Relaxed crystal structures

LaMn2Al2B (P4/mmm), relaxed in r2SCAN:
{"group": "P4/mmm", "cell": {"a": 4.21, "c": 5.761}, "sites": [["La", "1a", 0, 0, 0], ["B", "1b", 0, 0, 0.5], ["Mn", "2e", 0, 0.5, 0.5], ["Al", "2h", 0.5, 0.5, 0.2346]]}

Mo2MnAl2B2 (Cmmm), relaxed in r2SCAN:
{"group": "Cmmm", "cell": {"a": 3.073, "b": 16.992, "c": 3.162}, "sites": [["Mn", "2a", 0, 0, 0], ["Al", "4j", 0, 0.417, 0.5], ["Mo", "4i", 0, 0.1773, 0], ["B", "4j", 0, 0.2784, 0.5]]}

Mn4Ir2AlB2 (Cmmm), relaxed in r2SCAN:
{"group": "Cmmm", "cell": {"a": 2.989, "b": 23.639, "c": 2.947}, "sites": [["Al", "2a", 0, 0, 0], ["Ir", "4j", 0, 0.4359, 0.5], ["Mn", "4i", 0, 0.1309, 0], ["Mn", "4j", 0, 0.2996, 0.5], ["B", "4i", 0, 0.2294, 0]]}

Mn2Fe2Ir2AlB2 (Cmmm), relaxed in r2SCAN:
{"group": "Cmmm", "cell": {"a": 2.938, "b": 23.398, "c": 2.935}, "sites": [["Al", "2a", 0, 0, 0], ["Ir", "4j", 0, 0.4343, 0.5], ["Mn", "4i", 0, 0.1337, 0], ["Fe", "4j", 0, 0.2973, 0.5], ["B", "4i", 0, 0.2287, 0]]}

Mn2Fe2Rh2AlB2 (Cmmm), relaxed in r2SCAN:
{"group": "Cmmm", "cell": {"a": 2.938, "b": 23.247, "c": 2.933}, "sites": [["Al", "2a", 0, 0, 0], ["Rh", "4j", 0, 0.4355, 0.5], ["Mn", "4i", 0, 0.1326, 0], ["Fe", "4j", 0, 0.2974, 0.5], ["B", "4i", 0, 0.2285, 0]]}
